Relaxed point defects in Sr2YBiO6 (Pn-3)

Each is one defect in a periodic cell, named by the atoms that it adds and removes. Nearby atoms may have rearranged, and its site needn't be the most stable one. Unless it was free, the lattice is the bulk crystal's, which may come from another functional.

La in place of one Sr atom (Bi8LaO48Sr15Y8, charge +1), relaxed in r2SCAN:
80
Lattice="8.4377 8.4377 0 8.4377 0 -8.4377 0 8.4377 -8.4377" pbc="T T T"
Sr 14.653 14.792 -14.998
O 8.075 8.016 -14.709
O 12.917 12.159 -14.71
La 10.791 10.545 -14.635
O 8.778 10.482 -13.253
O 10.497 8.104 -13.071
O 10.614 13.01 -13.08
O 13.181 14.69 -12.93
Bi 8.443 8.433 -12.669
Bi 12.663 12.658 -12.657
O 12.088 10.602 -12.452
O 6.405 8.873 -12.337
O 14.696 12.215 -12.313
O 8.201 6.398 -12.136
Sr 10.422 6.311 -10.757
Sr 10.418 14.776 -10.768
Sr 6.127 6.328 -10.675
O 8.8 8.874 -10.63
O 12.302 13.053 -10.62
O 8.813 3.825 -10.479
O 3.839 8.032 -10.48
O 12.277 8.015 -10.482
O 8.768 12.238 -10.491
Sr 14.996 10.545 -10.418
Sr 6.536 10.553 -10.414
Sr 10.678 10.542 -10.326
O 12.929 10.478 -8.967
O 4.475 10.482 -8.95
O 6.398 4.64 -8.822
O 6.27 8.031 -8.767
O 14.707 8.027 -8.794
O 6.4 13.085 -8.784
O 8.984 6.248 -8.686
O 8.973 14.7 -8.706
Bi 8.436 4.215 -8.437
Bi 4.224 8.442 -8.444
Y 8.447 8.438 -8.438
Bi 12.656 8.438 -8.443
Bi 8.446 12.653 -8.436
Y 12.659 12.654 -8.445
O 7.93 2.174 -8.179
O 7.92 10.613 -8.179
O 10.608 8.85 -8.101
O 10.488 12.235 -8.081
O 10.486 3.752 -7.998
O 2.167 8.907 -8.043
O 3.954 6.413 -7.92
O 12.395 6.39 -7.926
Sr 1.898 6.309 -6.451
Sr 6.213 6.303 -6.546
Sr 10.345 6.325 -6.454
O 8.083 4.611 -6.393
O 4.49 8.942 -6.386
O 13.033 8.85 -6.403
O 8.108 13.077 -6.39
O 4.571 3.829 -6.279
O 8.059 8.018 -6.266
Sr 10.76 10.55 -6.208
Sr 6.453 2.111 -6.125
Sr 6.467 10.529 -6.117
O 8.704 10.479 -4.735
O 2.181 4.636 -4.58
O 10.497 8.03 -4.571
O 4.746 6.254 -4.477
Bi 4.225 4.212 -4.227
Y 8.432 4.227 -4.217
Y 4.24 8.409 -4.197
Bi 8.448 8.437 -4.227
Y 12.664 8.439 -4.232
Y 8.444 12.652 -4.225
O 3.71 2.171 -3.982
O 6.271 3.792 -3.859
O 6.395 8.839 -3.878
O 8.195 6.393 -3.708
O 3.878 4.606 -2.172
Sr 6.136 6.312 -2.24
O 8.82 8.848 -2.179
Sr 2.25 2.1 -1.926
Y 4.233 4.23 -0.015
Y 8.432 8.431 -0.012

La in place of one Sr atom (Bi8LaO48Sr15Y8, charge -1), relaxed in r2SCAN:
80
Lattice="8.4377 8.4377 0 8.4377 0 -8.4377 0 8.4377 -8.4377" pbc="T T T"
Y 8.449 8.44 -16.858
Sr 14.661 14.786 -14.988
O 12.937 12.01 -14.864
O 8.078 7.996 -14.693
La 10.844 10.655 -14.574
O 10.461 12.935 -13.282
O 8.764 10.458 -13.235
O 10.471 7.923 -12.99
O 13.364 14.861 -12.939
Y 4.25 8.438 -12.665
Bi 8.442 8.421 -12.648
Bi 12.697 12.687 -12.633
O 11.936 10.434 -12.452
O 6.424 8.957 -12.325
O 14.865 12.036 -12.307
O 8.162 6.389 -12.096
Sr 10.406 6.297 -10.764
Sr 10.401 14.777 -10.752
Sr 6.079 6.33 -10.674
O 8.808 8.887 -10.612
O 8.872 3.83 -10.464
O 12.314 7.946 -10.465
O 3.832 8.014 -10.466
O 8.788 12.254 -10.483
O 12.169 13.139 -10.453
Sr 15.002 10.522 -10.415
Sr 6.556 10.575 -10.408
Sr 10.689 10.579 -10.347
O 4.46 10.466 -9.046
O 12.909 10.469 -8.992
O 6.39 4.607 -8.878
O 6.27 8.029 -8.771
O 14.72 8.032 -8.777
O 6.414 13.077 -8.836
O 8.955 6.257 -8.68
O 8.973 14.703 -8.682
Y 4.244 12.65 -8.458
Y 4.209 4.227 -8.437
Bi 8.42 4.216 -8.441
Y 8.443 8.447 -8.434
Bi 12.662 8.434 -8.438
Bi 4.219 8.453 -8.433
Bi 8.445 12.65 -8.426
O 7.924 2.169 -8.181
O 7.909 10.613 -8.163
O 10.609 8.836 -8.097
O 10.473 3.806 -8.016
O 2.171 8.923 -8.033
O 10.468 12.24 -7.997
O 3.968 6.427 -7.856
O 12.417 6.391 -7.891
Sr 6.191 6.338 -6.534
Sr 10.338 6.308 -6.469
O 7.95 4.571 -6.415
Sr 1.895 6.281 -6.443
O 4.538 8.909 -6.384
O 13.013 8.92 -6.411
O 8.085 13.068 -6.385
O 4.572 3.816 -6.266
O 8.082 7.995 -6.262
Sr 10.804 10.54 -6.201
Sr 6.468 2.133 -6.1
Sr 6.465 10.549 -6.047
O 8.8 10.441 -4.729
O 2.19 4.631 -4.587
O 4.761 6.24 -4.48
O 10.506 7.969 -4.543
Y 0.011 4.196 -4.206
Bi 4.227 4.208 -4.221
Y 8.428 4.225 -4.233
Y 4.209 8.4 -4.198
Bi 8.461 8.421 -4.221
O 3.704 2.173 -3.969
O 6.402 8.805 -3.875
O 6.262 3.78 -3.841
O 8.167 6.388 -3.695
O 3.873 4.621 -2.18
Sr 6.115 6.328 -2.243
O 8.82 8.839 -2.163
Sr 2.254 2.091 -1.932

F in place of one O atom (Bi8FO47Sr16Y8, charge +1), relaxed in r2SCAN:
80
Lattice="8.4377 8.4377 0 8.4377 0 -8.4377 0 8.4377 -8.4377" pbc="T T T"
Sr 14.75 15.001 -14.878
O 8.018 8.786 -14.71
O 12.278 12.307 -14.715
Sr 10.569 10.407 -14.584
O 10.48 8.209 -13.166
O 8.058 6.384 -13.012
O 13.054 14.698 -13.034
O 14.703 12.159 -12.907
Bi 8.435 8.44 -12.664
Y 12.648 8.446 -12.66
Bi 12.649 12.659 -12.655
Y 12.655 16.866 -12.659
Y 8.449 4.217 -12.625
O 10.592 13.163 -12.402
O 8.813 10.501 -12.311
O 12.24 10.617 -12.299
O 6.389 8.662 -12.164
Sr 6.328 6.46 -10.758
Sr 6.278 10.7 -10.709
Sr 14.759 10.762 -10.683
O 8.852 8.093 -10.615
O 13.043 13.019 -10.605
O 8.011 4.597 -10.475
O 3.837 8.105 -10.491
O 12.278 8.077 -10.491
F 7.947 13.05 -10.539
Sr 10.545 10.312 -10.448
Sr 10.592 14.672 -10.363
Sr 10.538 6.216 -10.33
O 10.434 12.424 -9.055
O 10.492 3.974 -8.964
O 8.047 10.658 -8.859
O 8.035 2.172 -8.786
O 4.643 10.483 -8.793
O 13.076 10.486 -8.808
O 6.266 7.942 -8.697
O 14.699 7.931 -8.686
Y 4.218 4.221 -8.438
Bi 8.441 4.225 -8.45
Bi 4.219 8.438 -8.441
Y 8.44 8.444 -8.436
Bi 12.653 8.444 -8.441
Bi 8.488 12.623 -8.306
O 2.172 8.939 -8.201
O 10.61 8.965 -8.188
O 8.852 6.275 -8.098
O 3.794 6.395 -8.075
O 12.248 6.396 -8.079
O 8.861 14.668 -8.135
O 6.395 4.473 -7.918
O 6.449 12.909 -7.916
Sr 6.321 2.221 -6.563
Sr 6.315 6.55 -6.464
Sr 6.281 10.657 -6.489
O 8.886 3.843 -6.421
O 4.601 8.779 -6.39
O 13.039 8.789 -6.39
O 3.803 3.881 -6.272
O 8.018 8.815 -6.267
O 8.945 12.256 -6.336
Sr 2.142 6.138 -6.16
Sr 10.579 6.126 -6.211
Sr 10.59 10.379 -6.071
O 10.476 8.166 -4.715
O 4.632 6.265 -4.588
O 6.272 3.693 -4.49
O 8.004 6.379 -4.549
Y 8.438 4.206 -4.329
Bi 4.23 4.218 -4.219
Bi 8.431 8.432 -4.221
O 2.193 4.73 -3.928
O 8.844 10.475 -3.855
O 3.817 2.173 -3.844
O 6.385 8.707 -3.726
Sr 6.283 6.524 -2.34
O 4.693 4.546 -2.172
O 8.82 8.028 -2.179
Sr 2.116 1.906 -1.98
Y 4.23 4.221 -0.013
Y 8.434 8.439 -0.012

F in place of one O atom (Bi8FO47Sr16Y8, charge -1), loosely relaxed in r2SCAN:
80
Lattice="8.4377 8.4377 0 8.4377 0 -8.4377 0 8.4377 -8.4377" pbc="T T T"
Sr 10.429 10.785 -14.781
Sr 14.64 14.973 -14.767
O 8.958 8.788 -14.678
O 13.167 12.912 -14.682
O 8.113 6.396 -13.062
O 6.392 8.796 -13.104
O 12.313 10.602 -13.061
O 10.6 12.994 -13.136
Bi 8.435 8.457 -12.656
Bi 12.638 12.651 -12.649
O 10.484 8.11 -12.219
O 8.752 10.524 -12.211
O 14.678 12.327 -12.176
O 12.964 14.713 -12.225
F 8.759 13.542 -10.784
Sr 6.467 6.091 -10.551
Sr 10.739 6.179 -10.6
O 7.906 8.13 -10.636
O 12.06 12.411 -10.611
Sr 10.879 14.72 -10.562
O 8.695 4.736 -10.494
O 4.468 8.943 -10.489
O 12.923 8.93 -10.494
Sr 10.685 10.28 -10.545
Sr 6.568 10.402 -10.504
Sr 14.995 10.396 -10.547
O 8.807 2.181 -8.889
O 6.391 3.858 -8.857
O 4.598 6.399 -8.886
O 2.172 8.1 -8.867
O 8.86 10.454 -8.944
O 13.071 6.387 -8.827
O 10.634 7.983 -8.831
O 6.246 12.171 -8.841
Bi 8.432 4.208 -8.464
Y 8.459 8.422 -8.452
Y 8.433 0 -8.434
Y 4.21 4.218 -8.415
Bi 4.213 8.438 -8.438
Bi 12.663 8.425 -8.446
Bi 8.453 12.639 -8.37
O 14.698 8.84 -8.081
O 10.462 4.546 -8.019
O 8.052 6.234 -8.035
O 6.262 8.763 -8.034
O 3.796 10.461 -8.017
O 12.286 10.46 -8.032
O 8.078 14.851 -7.86
O 10.645 12.996 -7.796
Sr 6.11 2.21 -6.364
O 8.158 3.656 -6.428
Sr 10.349 6.473 -6.357
Sr 6.197 6.571 -6.381
O 3.944 7.902 -6.401
O 12.418 7.927 -6.395
Sr 6.108 10.687 -6.38
Sr 10.427 10.788 -6.353
Sr 1.838 6.464 -6.319
O 8.984 8.705 -6.27
O 8.16 12.045 -6.31
O 4.862 4.457 -6.227
O 8.106 6.402 -4.758
O 6.392 8.801 -4.681
O 3.897 2.181 -4.638
O 2.186 4.6 -4.603
Y 8.407 4.225 -4.353
Y 4.228 0.019 -4.232
Bi 4.24 4.225 -4.215
Y 4.227 8.435 -4.237
Bi 8.434 8.433 -4.238
Y 8.431 12.64 -4.222
O 4.563 6.278 -3.784
O 10.487 8.089 -3.808
O 8.762 10.47 -3.756
O 6.289 3.911 -3.701
O 3.664 3.973 -2.187
O 7.893 8.142 -2.2
Sr 2.241 1.901 -2.103
Sr 6.425 6.097 -2.074
Y 4.209 4.208 -0.007
